Relaxed structures: I4/mmm RbAgO(101) on P-31m SrSb2O6(10-11)

2 cells of RbAgO(101) on 3 of SrSb2O6(10-11), with [11-1] along [2-1-1-3]; the film is strained by −0.7% and −2.0% in the plane and +1.4% along its normal. The learned potential PET-MAD placed the film on the substrate, for up to three pairs of terminations. DFT then relaxed up to 6 Å on each side of the interface, with the rest of the substrate held and the rest of the film rigid, and the same atoms of each slab alone.

The interface (32 Ag, 140 O, 32 Rb, 36 Sb and 18 Sr atoms), relaxed in r2SCAN+rVV10:
258
Lattice="2.643 7.0393 0 -13.2152 7.0393 0 0 0 56" pbc="T T F"
O -0.504 0.345 7.607
O -1.557 3.114 7.569
O -8.433 7.385 7.607
O -3.147 7.385 7.607
O -9.486 10.154 7.569
O -4.2 10.154 7.569
Sb -0.042 2.027 8.261
O -4.301 3.767 8.297
O 0.985 3.767 8.297
Sb -7.971 9.067 8.261
Sb -2.685 9.067 8.261
O -6.944 10.806 8.297
Sr -10.426 6.207 8.625
Sr -5.14 6.207 8.625
Sr 0.146 6.207 8.625
O -11.494 8.469 8.994
O -6.207 8.469 8.994
O -0.921 8.469 8.994
Sb -2.625 3.19 9.219
Sb -10.554 10.229 9.219
Sb -5.268 10.229 9.219
O -7.272 5.043 9.66
O -1.986 5.043 9.66
O -9.915 12.082 9.66
O -1.018 2.214 9.952
O -8.947 9.253 9.952
O -3.661 9.253 9.952
O -9.586 6.155 10.978
O -4.3 6.155 10.978
O 0.986 6.155 10.978
O -3.327 3.378 11.088
O -11.256 10.417 11.088
O -5.97 10.417 11.088
Sb -7.928 5.191 11.546
Sb -2.642 5.191 11.546
Sb -10.571 12.23 11.546
O -12.228 6.897 11.862
O -6.942 6.897 11.862
O -1.656 6.897 11.862
Sr 0.02 2.183 12.191
Sr -7.909 9.222 12.191
Sr -2.623 9.222 12.191
O -6.282 4.482 12.433
O -0.996 4.482 12.433
O -8.925 11.521 12.433
Sb -10.572 6.186 12.72
Sb -5.286 6.186 12.72
Sb 0 6.186 12.72
O -9.922 8.02 13.16
O -4.636 8.02 13.16
O 0.651 8.02 13.16
O -8.925 5.215 13.289
O -3.639 5.215 13.289
O 1.647 5.215 13.289
O -12.219 9.142 14.47
O -6.933 9.142 14.47
O -1.647 9.142 14.47
O -11.223 6.337 14.6
O -5.937 6.337 14.6
O -0.651 6.337 14.6
Sb -10.572 8.171 15.039
Sb -5.286 8.171 15.039
Sb 0 8.171 15.039
O -1.647 2.835 15.326
O -9.576 9.874 15.326
O -4.29 9.874 15.326
Sr -7.929 5.147 15.618
Sr -2.643 5.147 15.618
Sr -10.572 12.187 15.618
O -8.925 7.459 15.911
O -3.639 7.459 15.911
O 1.647 7.459 15.911
Sb 0 2.124 16.198
Sb -7.929 9.163 16.198
Sb -2.643 9.163 16.198
O -4.636 3.957 16.637
O 0.651 3.957 16.637
O -7.279 10.997 16.637
O -11.568 8.192 16.767
O -6.282 8.192 16.767
O -0.996 8.192 16.767
O -6.933 5.08 17.948
O -1.647 5.08 17.948
O -9.576 12.119 17.948
O -0.651 2.275 18.078
O -8.58 9.314 18.078
O -3.294 9.314 18.078
Sb -5.286 4.109 18.517
Sb 0 4.109 18.517
Sb -7.929 11.148 18.517
O -9.576 5.812 18.804
O -4.29 5.812 18.804
O 0.996 5.812 18.804
Sr -10.572 8.124 19.096
Sr -5.286 8.124 19.096
Sr 0 8.124 19.096
O -3.639 3.397 19.388
O -11.568 10.437 19.388
O -6.282 10.437 19.388
Sb -7.929 5.101 19.676
Sb -2.643 5.101 19.676
Sb -10.572 12.14 19.676
O -12.565 6.934 20.115
O -7.279 6.934 20.115
O -1.993 6.934 20.115
O -6.282 4.13 20.244
O -0.996 4.13 20.244
O -8.925 11.169 20.244
O -1.647 1.017 21.426
O -9.576 8.057 21.426
O -4.29 8.057 21.426
O -8.58 5.252 21.555
O -3.294 5.252 21.555
O -11.223 12.291 21.555
Sb 0 0.046 21.994
Sb -7.929 7.086 21.994
Sb -2.643 7.086 21.994
O -12.223 8.789 22.272
O -6.934 8.772 22.304
O -1.637 8.798 22.293
Sr 0.002 4.055 22.508
Sr -5.353 4.047 22.552
Sr -7.893 11.098 22.616
O -0.977 6.376 22.838
O -11.582 6.373 22.867
O -6.289 6.365 22.875
Sb -10.583 8.077 23.144
Sb -0.001 8.078 23.149
Sb -5.276 8.062 23.185
O -1.928 2.853 23.635
O -9.878 9.88 23.599
O -4.7 9.9 23.634
O -8.96 7.063 23.69
O -3.608 7.133 23.743
O 1.647 7.101 23.716
O -4.253 4.029 24.812
O 1.087 3.981 24.775
O -11.235 8.214 25.022
O -0.578 8.206 25.046
O -7.03 11.044 24.973
O -5.964 8.18 25.058
Sb -2.634 3.027 25.482
Sb -10.488 10.023 25.487
Sb -5.42 10.051 25.518
O -6.991 4.716 25.641
O -1.688 4.76 25.823
Sr -8.04 6.92 25.892
O -9.63 11.759 25.897
Sr 2.524 6.96 25.98
O -8.877 9.322 26.334
Sb 0.113 4.118 26.44
Sr -2.518 7.221 26.361
O -3.71 9.413 26.383
O -0.98 2.421 26.485
Sb -5.32 4.039 26.46
Sb -7.923 11.164 26.847
O -3.754 2.939 27.088
O -11.637 10.002 27.146
O 0.601 5.758 27.165
O -9.912 5.894 27.163
O -6.3 10.09 27.264
O -5.013 5.501 27.563
O -8.698 10.86 28.634
O -2.278 7.3 28.699
Rb -9.945 8.258 28.693
Rb -2.606 4.695 28.862
Ag -10.554 11.391 29.57
Ag -3.957 7.726 29.8
Ag -1.166 8.608 29.821
Rb -0.313 2.2 29.928
Rb -6.819 5.794 29.859
Ag -7.691 12.218 29.903
O 1.015 4.506 30.809
O -2.736 2.973 30.937
O -5.615 8.086 30.947
O -9.366 6.661 30.963
Ag -4.533 3.675 31.628
Ag 1.927 6.181 31.561
Ag -4.66 9.763 31.612
Ag -11.19 7.223 31.684
Rb -7.997 8.965 31.775
Rb -1.398 5.445 31.871
O 0.197 0.822 32.31
O -6.323 4.393 32.292
Rb -5.22 6.718 33.325
Rb -11.855 10.225 33.325
Rb -2.129 1.864 33.392
Rb -8.663 5.4 33.367
O -0.989 4.216 34.406
O -7.596 7.736 34.406
Rb -5.93 3.276 34.914
Rb -12.538 6.796 34.914
Ag -2.79 4.856 35.128
Ag -0.051 5.872 35.141
Ag -9.398 8.376 35.128
Ag -6.659 9.392 35.141
O -4.586 5.506 35.858
O 0.855 7.541 35.887
O -11.194 9.026 35.858
O -5.752 11.061 35.887
Ag -3.677 7.178 36.599
Ag -0.943 8.196 36.611
Ag -10.284 10.698 36.599
Ag -7.551 11.716 36.611
Rb -0.446 2.737 36.829
Rb -7.053 6.257 36.829
O -2.744 8.836 37.336
O -9.351 12.356 37.336
Rb -4.268 4.111 38.386
Rb 1.524 6.306 38.407
Rb -10.875 7.63 38.386
Rb -5.084 9.826 38.407
O 0 1.583 39.455
O -6.608 5.103 39.455
Rb -2.298 7.682 39.964
Rb -8.906 11.202 39.964
Ag -1.801 2.223 40.178
Ag 0.937 3.239 40.19
Ag -8.409 5.742 40.178
Ag -5.67 6.758 40.19
O -3.597 2.873 40.907
O 1.844 4.908 40.936
O -10.205 6.392 40.907
O -4.764 8.428 40.936
Ag -2.688 4.545 41.648
Ag -9.295 8.064 41.648
Ag 0.046 5.563 41.66
Ag -6.562 9.082 41.66
Rb -6.064 3.623 41.878
Rb -12.672 7.143 41.878
O -1.755 6.203 42.385
O -8.362 9.722 42.385
Rb -4.135 7.204 43.414
Rb -10.743 10.723 43.414
Rb -0.633 8.499 43.454
Rb -7.241 12.019 43.454
O -3.009 9.527 44.5
O -9.616 13.047 44.5
Rb -1.34 4.958 45.007
Rb -7.947 8.478 45.007
Ag -4.681 4.164 45.199
Ag -11.289 7.683 45.199
Ag 1.794 6.603 45.28
Ag -4.814 10.122 45.28
O -3.745 5.859 45.864
O -10.353 9.379 45.864
O 0.001 7.196 46.109
O -6.607 10.716 46.109
Ag 1.077 2.916 46.66
Ag -5.53 6.436 46.66
Ag -1.693 1.867 46.788
Ag -8.301 5.387 46.788
Rb -2.499 8.105 46.777
Rb -9.107 11.625 46.777
O -0.715 3.533 47.38
O -7.323 7.053 47.38
Rb -0.023 5.724 48.442
Rb -6.63 9.244 48.442

The strained slab of I4/mmm RbAgO(101) alone (32 Ag, 32 O and 32 Rb atoms), relaxed in r2SCAN+rVV10:
96
Lattice="2.643 7.0393 0 -13.2152 7.0393 0 0 0 33.6" pbc="T T F"
Rb -2.734 4.629 6.811
Rb -9.35 8.148 6.809
O -2.036 6.849 7.78
O -8.647 10.365 7.781
Rb -0.268 2.276 8.427
Rb -6.875 5.795 8.424
Ag -1.074 8.508 8.406
Ag -7.684 12.025 8.405
Ag -3.826 7.458 8.513
Ag -10.436 10.977 8.515
O -2.76 3.161 9.104
O -9.368 6.678 9.099
O 0.999 4.514 9.322
O -5.606 8.032 9.321
Ag -4.554 3.759 9.916
Ag -11.161 7.277 9.914
Ag 1.939 6.202 9.997
Ag -4.668 9.721 9.997
Rb -1.415 5.428 10.195
Rb -8.022 8.943 10.193
O 0.257 0.841 10.696
O -6.353 4.361 10.695
Rb -2.129 1.877 11.739
Rb -8.739 5.396 11.739
Rb -5.238 6.695 11.775
Rb -11.844 10.215 11.776
O -1.006 4.182 12.805
O -7.613 7.702 12.805
Rb -5.947 3.242 13.314
Rb -12.554 6.761 13.314
Ag -2.807 4.822 13.528
Ag -0.068 5.838 13.54
Ag -9.415 8.341 13.528
Ag -6.676 9.357 13.54
O -4.603 5.472 14.258
O 0.838 7.507 14.287
O -11.21 8.991 14.258
O -5.769 11.027 14.287
Ag -3.693 7.144 14.999
Ag -0.96 8.162 15.01
Ag -10.301 10.663 14.999
Ag -7.568 11.681 15.01
Rb -0.462 2.703 15.229
Rb -7.07 6.222 15.229
O -2.76 8.802 15.736
O -9.368 12.321 15.736
Rb -4.285 4.076 16.785
Rb 1.507 6.272 16.807
Rb -10.892 7.596 16.785
Rb -5.101 9.791 16.807
O -0.017 1.548 17.855
O -6.624 5.068 17.855
Rb -2.315 7.648 18.364
Rb -8.923 11.167 18.364
Ag -1.818 2.188 18.577
Ag 0.92 3.204 18.59
Ag -8.426 5.708 18.577
Ag -5.687 6.724 18.59
O -3.614 2.838 19.307
O 1.827 4.874 19.336
O -10.222 6.358 19.307
O -4.78 8.393 19.336
Ag -2.705 4.51 20.048
Ag -9.312 8.03 20.048
Ag 0.029 5.528 20.06
Ag -6.579 9.048 20.06
Rb -6.081 3.589 20.278
Rb -12.689 7.108 20.278
O -1.772 6.168 20.785
O -8.379 9.688 20.785
Rb -4.152 7.169 21.814
Rb -10.759 10.689 21.814
Rb -0.65 8.465 21.853
Rb -7.258 11.984 21.853
O -3.025 9.493 22.9
O -9.633 13.012 22.9
Rb -1.356 4.924 23.407
Rb -7.964 8.443 23.407
Ag -4.698 4.129 23.599
Ag -11.306 7.649 23.599
Ag 1.777 6.568 23.68
Ag -4.831 10.088 23.68
O -3.762 5.825 24.264
O -10.37 9.344 24.264
O -0.016 7.162 24.509
O -6.624 10.681 24.509
Ag 1.06 2.882 25.059
Ag -5.547 6.401 25.059
Ag -1.71 1.833 25.188
Ag -8.318 5.352 25.188
Rb -2.516 8.07 25.177
Rb -9.124 11.59 25.177
O -0.732 3.498 25.78
O -7.339 7.018 25.78
Rb -0.04 5.69 26.842
Rb -6.647 9.209 26.842
